Relaxed crystal structures

LaH2S2Cl (P21/m), relaxed in r2SCAN:
{"group": "P2_1/m", "cell": {"a": 7.801, "b": 4.44, "c": 7.8, "beta": 118.7}, "sites": [["La", "2e", 0.1636, 0.25, 0.3367], ["H", "2e", 0.2655, 0.25, 0.9008], ["H", "2e", 0.6054, 0.25, 0.8637], ["S", "2e", 0.1023, 0.25, 0.9179], ["S", "2e", 0.5847, 0.25, 0.6829], ["Cl", "2e", 0.8075, 0.25, 0.3907]]}

LiHCl2 (Pnnm), relaxed in r2SCAN:
{"group": "Pnnm", "cell": {"a": 6.348, "b": 5.546, "c": 3.762}, "sites": [["Li", "2a", 0, 0, 0], ["H", "2d", 0.5, 0, 0], ["Cl", "4g", 0.3546, 0.2256, 0]]}

HBr (Cmc21), relaxed in r2SCAN:
{"group": "Cmc2_1", "cell": {"a": 6.434, "b": 5.37, "c": 5.511}, "sites": [["Br", "4a", 0, 0.2522, 0.25], ["H", "4a", 0, 0.0619, 0.4355]]}

LiHCl2 (Pmn21), relaxed in r2SCAN:
{"group": "Pmn2_1", "cell": {"a": 3.788, "b": 5.616, "c": 6.379}, "sites": [["Li", "2a", 0, 0.2007, 0], ["H", "2a", 0, 0.2838, 0.4794], ["Cl", "2a", 0, 0.0263, 0.6445], ["Cl", "2a", 0, 0.4816, 0.346]]}

MgHSCl (Pmn21), relaxed in r2SCAN:
{"group": "Pmn2_1", "cell": {"a": 3.788, "b": 5.833, "c": 6.33}, "sites": [["Mg", "2a", 0, 0.2544, 0], ["H", "2a", 0, 0.3496, 0.4665], ["Cl", "2a", 0, -0.0168, 0.6731], ["S", "2a", 0, 0.5222, 0.3257]]}

LiH2Cl3 (C2/c), relaxed in r2SCAN:
{"group": "C2/c", "cell": {"a": 11.031, "b": 5.984, "c": 8.015, "beta": 126.69}, "sites": [["Li", "4c", 0.25, 0.25, 0], ["Cl", "4e", 0, 0.0655, 0.75], ["Cl", "8f", 0.1671, 0.6222, 0.7306], ["H", "8f", 0.0935, 0.8049, 0.7264]]}
